Relaxed surfaces of Mg6GeO8 (Cmmm)

Miller indices refer to the conventional cell with roughly a = 17.7 Å, b = 8.4 Å, c = 5.9 Å. A slab's termination, or an adsorbate's site, needn't be the most stable one. Unless it was free, the lattice is the bulk crystal's, which may come from another functional.

A (010) slab (9 Ge, 54 Mg and 72 O atoms), relaxed in r2SCAN with the first 45 atoms held:
135
Lattice="5.8978 0 0 0 17.7403 0 0 0 25.0538" pbc="T T F"
Mg 2.949 0 11.365
O 1.616 1.614 11.365
O 4.282 1.614 11.365
Mg 0 2.858 11.365
Ge 2.949 3.025 11.365
O 1.48 4.297 11.365
O 4.417 4.297 11.365
Mg 0 5.892 11.365
O 1.349 7.523 11.365
O 4.549 7.523 11.365
Ge 0 8.87 11.365
Mg 2.949 8.87 11.365
O 1.349 10.217 11.365
O 4.549 10.217 11.365
Mg 0 11.849 11.365
O 1.48 13.443 11.365
O 4.417 13.443 11.365
Ge 2.949 14.715 11.365
Mg 0 14.882 11.365
O 1.616 16.126 11.365
O 4.282 16.126 11.365
O 2.949 2.983 13.244
O 2.949 14.757 13.244
O 0 8.87 13.276
O 0 5.918 13.427
O 0 11.822 13.427
O 2.949 0 13.47
Mg 1.478 1.479 13.47
Mg 4.42 1.479 13.47
O 0 2.952 13.506
Mg 1.489 4.435 13.467
Mg 4.409 4.435 13.467
Mg 1.478 7.391 13.463
Mg 4.42 7.391 13.463
O 2.949 8.87 13.464
Mg 1.478 10.349 13.463
Mg 4.42 10.349 13.463
Mg 1.489 13.305 13.467
Mg 4.409 13.305 13.467
O 0 14.788 13.506
Mg 1.478 16.261 13.47
Mg 4.42 16.261 13.47
O 0 0 13.657
O 2.949 5.887 13.689
O 2.949 11.853 13.689
Mg 2.949 0 7.102
O 1.305 1.31 7.13
O 4.592 1.31 7.13
Mg 0 2.973 7.122
Mg 0 6.065 7.14
O 1.669 7.212 7.134
O 4.228 7.212 7.134
Mg 2.949 8.87 7.117
O 1.669 10.528 7.134
O 4.228 10.528 7.134
Mg 0 11.675 7.14
Mg 0 14.767 7.122
O 1.305 16.43 7.13
O 4.592 16.43 7.13
O 1.485 4.621 7.154
O 4.413 4.621 7.154
O 1.485 13.119 7.154
O 4.413 13.119 7.154
Ge 0 0 7.305
Ge 2.949 5.821 7.276
Ge 2.949 11.92 7.276
O 2.949 5.878 9.122
O 2.949 11.862 9.122
O 0 0 9.164
O 2.949 0 9.243
O 0 2.956 9.203
O 0 14.784 9.203
Mg 1.487 1.487 9.254
Mg 4.41 1.487 9.254
Mg 1.476 4.436 9.266
Mg 4.422 4.436 9.266
O 0 5.93 9.307
Mg 1.481 7.392 9.269
Mg 4.416 7.392 9.269
O 2.949 8.87 9.26
Mg 1.481 10.348 9.269
Mg 4.416 10.348 9.269
O 0 11.81 9.307
Mg 1.476 13.304 9.266
Mg 4.422 13.304 9.266
Mg 1.487 16.254 9.254
Mg 4.41 16.254 9.254
O 0 8.87 9.441
O 2.949 2.982 9.481
O 2.949 14.758 9.481
Ge 0 0 15.587
Mg 2.949 0 15.569
O 1.344 1.343 15.564
O 4.554 1.343 15.564
Mg 0 2.972 15.56
O 1.493 4.573 15.564
O 4.405 4.573 15.564
Ge 2.949 5.848 15.58
Mg 0 5.999 15.583
O 1.62 7.25 15.565
O 4.278 7.25 15.565
Mg 2.949 8.87 15.569
O 1.62 10.49 15.565
O 4.278 10.49 15.565
Mg 0 11.741 15.583
Ge 2.949 11.893 15.58
O 1.493 13.167 15.564
O 4.405 13.167 15.564
Mg 0 14.768 15.56
O 1.344 16.397 15.564
O 4.554 16.397 15.564
O 2.949 5.891 17.515
O 2.949 11.849 17.515
O 0 0 17.551
O 2.949 0 17.647
Mg 1.539 1.541 17.622
Mg 4.359 1.541 17.622
O 0 2.957 17.61
Mg 1.491 4.379 17.635
Mg 4.407 4.379 17.635
Mg 1.415 7.451 17.627
Mg 4.483 7.451 17.627
Mg 1.415 10.29 17.627
Mg 4.483 10.29 17.627
Mg 1.491 13.361 17.635
Mg 4.407 13.361 17.635
O 0 14.783 17.61
Mg 1.539 16.199 17.622
Mg 4.359 16.199 17.622
O 0 5.92 17.702
O 2.949 8.87 17.665
O 0 11.82 17.702
O 0 8.87 17.918
O 2.949 2.971 17.981
O 2.949 14.769 17.981

A (100) slab (6 Ge, 36 Mg and 48 O atoms), relaxed in r2SCAN:
90
Lattice="5.8978 0 0 0 8.409 0 0 0 32.0603" pbc="T T F"
O 1.566 0.089 7.25
O 4.331 8.32 7.25
Mg 1.554 1.95 7.361
Mg 4.344 6.459 7.361
Mg 0 0 8.504
Ge 2.949 0 8.484
O 0.103 2.307 8.561
O 5.795 6.102 8.561
O 2.934 1.957 8.662
O 2.964 6.452 8.662
Mg 0 4.205 8.894
O 4.311 0.018 9.921
O 1.587 8.391 9.921
Mg 4.41 2.092 10.016
Mg 1.487 6.317 10.016
Mg 1.495 2.072 10.15
Mg 4.403 6.337 10.15
O 1.372 4.219 10.291
O 4.526 4.19 10.291
Mg 2.949 0 11.562
O 2.949 2.093 11.604
O 0.003 2.299 11.583
Ge 0 4.205 11.646
Mg 2.949 4.205 11.614
O 5.895 6.11 11.583
O 2.949 6.316 11.604
O 1.35 4.206 12.964
O 4.547 4.203 12.964
Mg 1.483 2.099 13.083
Mg 4.422 2.09 13.057
Mg 1.476 6.319 13.057
Mg 4.414 6.31 13.083
O 1.615 0.002 13.204
O 4.283 8.407 13.204
Mg 0 0 14.451
O 0 2.139 14.545
O 0 6.27 14.545
Ge 2.949 0 14.615
O 2.95 1.878 14.578
Mg 0 4.205 14.591
O 2.948 6.531 14.578
O 1.48 0 15.889
O 4.418 0 15.889
Mg 1.49 2.101 16.034
Mg 4.408 2.104 16.026
Mg 1.49 6.305 16.026
Mg 4.408 6.308 16.034
O 1.48 4.204 16.171
O 4.418 4.205 16.171
Ge 2.949 4.205 17.446
Mg 0 0 17.469
O 0 2.065 17.515
O 2.948 2.327 17.482
O 2.95 6.082 17.482
O 0 6.344 17.515
Mg 0 4.205 17.609
O 1.615 4.206 18.856
O 4.283 4.203 18.856
Mg 1.476 2.115 19.003
Mg 4.414 2.106 18.978
Mg 1.483 6.303 18.978
Mg 4.422 6.294 19.003
O 1.35 0.001 19.096
O 4.547 8.408 19.096
Ge 0 0 20.414
Mg 2.949 0 20.446
O 5.895 1.905 20.477
O 2.949 2.112 20.456
Mg 2.949 4.205 20.498
O 2.949 6.298 20.456
O 0.003 6.504 20.477
O 1.372 0.015 21.769
O 4.526 8.394 21.769
Mg 4.403 2.133 21.91
Mg 1.495 6.276 21.91
Mg 1.487 2.113 22.044
Mg 4.41 6.296 22.044
O 1.587 4.186 22.139
O 4.311 4.223 22.139
Mg 0 0 23.166
O 2.964 2.248 23.398
O 2.934 6.161 23.398
O 5.795 1.898 23.5
O 0.103 6.511 23.5
Mg 0 4.205 23.556
Ge 2.949 4.205 23.576
Mg 4.344 2.254 24.699
Mg 1.554 6.155 24.699
O 4.331 4.115 24.81
O 1.566 4.294 24.81

A (401) slab (9 Ge, 54 Mg and 72 O atoms), relaxed in r2SCAN with the first 51 atoms held:
135
Lattice="8.409 0 0 4.2045 14.7585 0 0 0 24.6612" pbc="T T F"
O 2.325 5.278 10.412
Ge 4.205 5.252 10.378
O 6.084 5.278 10.412
O 4.205 7.166 10.705
Mg 2.099 7.357 10.729
Mg 6.31 7.357 10.729
O 8.409 7.54 10.758
O 6.497 9.427 11.024
Ge 8.409 9.427 11.024
O 10.321 9.427 11.024
O 8.409 11.315 11.289
Mg 6.31 11.497 11.318
Mg 10.508 11.497 11.318
O 4.205 11.689 11.343
O 6.084 13.577 11.635
O 10.734 13.577 11.635
Ge 4.205 13.602 11.669
O 8.409 0.782 11.803
Mg 2.102 0.858 11.918
Mg 6.307 0.858 11.918
O 4.205 0.948 12.024
O 2.063 2.939 12.209
O 6.346 2.939 12.209
Mg 8.409 2.923 12.188
Mg 4.205 2.996 12.284
O 4.205 5.035 12.307
Mg 2.099 5.005 12.498
Mg 6.31 5.005 12.498
O 8.409 4.982 12.681
O 2.099 7.071 12.796
Mg 4.205 7.071 12.796
O 6.31 7.071 12.796
Mg 8.409 7.071 12.796
O 8.409 9.159 12.911
Mg 6.31 9.136 13.094
Mg 10.508 9.136 13.094
O 4.205 9.106 13.285
Mg 4.205 11.145 13.308
O 6.346 11.202 13.383
Mg 8.409 11.218 13.404
O 10.472 11.202 13.383
O 4.205 13.193 13.568
Mg 6.307 13.283 13.674
Mg 10.511 13.283 13.674
O 8.409 13.359 13.789
Ge 4.205 0.539 13.923
O 2.325 0.564 13.956
O 6.084 0.564 13.956
O 4.205 2.452 14.249
Mg 2.099 2.644 14.274
Mg 6.31 2.644 14.274
O 4.205 12.119 7.095
Mg 6.078 12.474 7.139
O 8.409 12.468 7.08
Mg 10.74 12.474 7.139
O 6.549 14.322 7.487
O 10.269 14.322 7.487
Ge 8.409 14.235 7.626
O 4.205 1.324 7.723
Mg 2.106 1.569 7.755
Mg 6.303 1.569 7.755
O 8.409 1.798 7.79
O 1.832 3.588 8.111
O 6.577 3.588 8.111
O 8.409 5.485 8.146
Ge 8.409 3.61 8.307
Mg 2.15 5.564 8.365
Mg 6.259 5.564 8.365
O 4.205 5.656 8.513
Mg 8.409 7.528 8.715
O 6.352 7.611 8.656
O 10.466 7.611 8.656
Mg 4.205 7.688 8.738
O 4.205 9.65 8.803
Mg 6.198 9.64 9.017
Mg 10.62 9.64 9.017
O 8.409 9.661 9.079
Mg 4.205 11.679 9.084
Mg 8.409 11.747 9.122
O 6.32 11.77 9.134
O 10.498 11.77 9.134
O 8.409 13.881 9.44
Mg 6.298 13.877 9.578
Mg 10.52 13.877 9.578
Mg 8.409 1.113 9.75
O 4.205 13.832 9.741
O 2.138 1.188 9.849
O 6.271 1.188 9.849
Mg 4.205 1.217 9.873
O 8.409 3.177 10.118
Mg 2.119 3.25 10.153
Mg 6.29 3.25 10.153
O 4.205 3.307 10.253
O 8.409 2.82 14.291
O 1.903 4.698 14.561
O 6.506 4.698 14.561
Ge 8.409 4.688 14.562
O 8.409 6.567 14.825
Mg 2.116 6.766 14.856
Mg 6.293 6.766 14.856
O 4.205 6.944 14.855
Ge 4.205 8.865 15.216
O 6.088 8.858 15.19
O 10.73 8.858 15.19
O 4.205 10.838 15.405
O 8.409 11.025 15.541
Mg 6.231 10.993 15.599
Mg 10.587 10.993 15.599
O 6.268 13.041 15.731
O 10.55 13.041 15.731
Mg 4.205 13.142 15.684
Mg 8.409 13.07 15.783
O 4.205 0.321 15.947
Mg 2.006 0.315 16.011
Mg 6.403 0.315 16.011
O 8.409 0.289 16.296
O 2.1 2.342 16.319
O 6.309 2.342 16.319
Mg 8.409 2.284 16.293
Mg 4.205 2.4 16.304
O 8.409 4.39 16.522
Mg 2.197 4.376 16.594
Mg 6.212 4.376 16.594
Mg 4.205 6.323 16.824
O 4.205 4.325 16.89
O 2.102 6.41 16.916
O 6.307 6.41 16.916
Mg 8.409 6.422 16.851
O 4.205 8.398 17.078
Ge 8.409 10.086 17.124
Mg 6.221 8.432 17.23
Mg 10.598 8.432 17.23
O 8.409 8.32 17.326
O 6.751 10.385 17.543
O 10.067 10.385 17.543

A (201) slab (9 Ge, 54 Mg and 72 O atoms), relaxed in r2SCAN with the first 53 atoms held:
135
Lattice="8.409 0 0 4.2045 10.6519 0 0 0 28.7114" pbc="T T F"
O 8.409 8.413 11.377
O 6.529 6.535 11.729
Ge 8.409 6.5 11.706
O 10.289 6.535 11.729
O 4.205 4.398 12.071
Mg 2.102 4.517 12.141
Mg 6.307 4.517 12.141
O 8.409 4.628 12.224
Mg 4.205 2.38 12.508
O 2.063 2.458 12.56
O 6.346 2.458 12.56
Mg 8.409 2.48 12.574
O 8.409 0.375 12.794
Mg 2.099 0.414 12.974
Mg 6.31 0.414 12.974
O 4.205 0.45 13.165
Mg 4.205 9.019 13.381
O 6.304 9.019 13.381
Mg 8.409 9.019 13.381
O 10.515 9.019 13.381
O 8.409 6.937 13.597
Mg 6.303 6.973 13.787
Mg 10.515 6.973 13.787
O 4.205 7.012 13.967
O 2.142 4.928 14.202
Mg 4.205 4.906 14.187
O 6.267 4.928 14.202
Mg 8.409 5.006 14.254
O 4.205 2.758 14.537
Mg 2.102 2.869 14.62
Mg 6.307 2.869 14.62
O 8.409 2.989 14.69
O 2.325 0.851 15.032
O 6.084 0.851 15.032
Ge 4.205 0.886 15.055
Mg 6.303 9.436 15.425
Mg 10.515 9.436 15.425
O 8.409 9.625 15.384
O 4.205 9.255 15.459
Ge 4.205 7.386 15.836
O 6.116 7.386 15.836
O 10.702 7.386 15.836
Mg 2.106 5.336 16.247
Mg 6.303 5.336 16.247
O 4.205 5.518 16.214
O 8.409 5.147 16.288
Ge 8.409 3.235 16.617
O 1.88 3.27 16.64
O 6.529 3.27 16.64
O 4.205 1.132 16.982
Mg 2.102 1.252 17.052
Mg 6.307 1.252 17.052
O 8.409 1.363 17.136
Mg 6.339 7.485 7.25
O 8.409 7.496 7.193
Mg 10.48 7.485 7.25
O 4.205 7.556 7.188
Mg 4.205 5.613 7.664
O 6.309 5.582 7.7
O 10.509 5.582 7.7
O 8.409 3.559 7.819
Mg 8.409 5.554 7.76
Mg 2.014 3.626 8.123
Mg 6.395 3.626 8.123
O 4.205 3.646 8.178
O 2.1 1.642 8.509
Mg 4.205 1.606 8.546
O 6.309 1.642 8.509
Mg 8.409 1.696 8.506
O 8.409 10.266 8.662
O 4.205 10.319 8.998
Mg 6.422 10.328 8.958
Mg 10.396 10.328 8.958
Mg 4.205 8.236 9.143
Mg 8.409 8.286 9.124
O 6.29 8.232 9.179
O 10.528 8.232 9.179
O 4.205 5.979 9.665
Mg 6.303 6.108 9.73
Mg 10.515 6.108 9.73
O 8.409 6.242 9.803
O 2.328 4.096 10.142
O 6.081 4.096 10.142
Ge 4.205 4.138 10.159
Mg 2.091 2.059 10.536
Mg 6.318 2.059 10.536
O 4.205 2.244 10.494
O 8.409 1.866 10.571
Ge 4.205 10.648 10.915
O 6.114 10.65 10.939
O 10.704 10.65 10.939
O 4.205 8.786 11.247
Mg 6.326 8.599 11.313
Mg 10.492 8.599 11.313
Mg 8.409 9.789 17.419
O 6.272 9.844 17.488
O 10.546 9.844 17.488
Mg 4.205 9.883 17.498
O 4.205 7.768 17.712
Mg 6.283 7.805 17.874
Mg 10.535 7.805 17.874
O 8.409 7.813 17.958
Mg 8.409 5.732 18.276
Mg 4.205 5.776 18.29
O 6.304 5.755 18.292
O 10.514 5.755 18.292
O 8.409 3.689 18.492
Mg 2.108 3.716 18.69
Mg 6.301 3.716 18.69
O 4.205 3.742 18.787
Mg 4.205 1.631 19.107
O 2.152 1.673 19.142
O 6.257 1.673 19.142
Mg 8.409 1.798 19.107
O 8.409 10.101 19.512
O 4.205 10.415 19.583
Mg 6.327 10.19 19.715
Mg 10.491 10.19 19.715
Ge 8.409 8.152 19.77
O 6.591 8.192 19.946
O 10.227 8.192 19.946
O 8.409 6.378 20.298
O 4.205 5.973 20.4
Mg 6.318 6.174 20.385
Mg 10.5 6.174 20.385
Ge 4.205 4.131 20.598
O 2.36 4.17 20.771
O 6.049 4.17 20.771
O 8.409 2.145 21.114
Mg 2.125 2.192 21.205
Mg 6.284 2.192 21.205
O 4.205 2.357 21.157
Ge 8.409 0.362 21.339
O 1.689 0.172 21.686
O 6.72 0.172 21.686
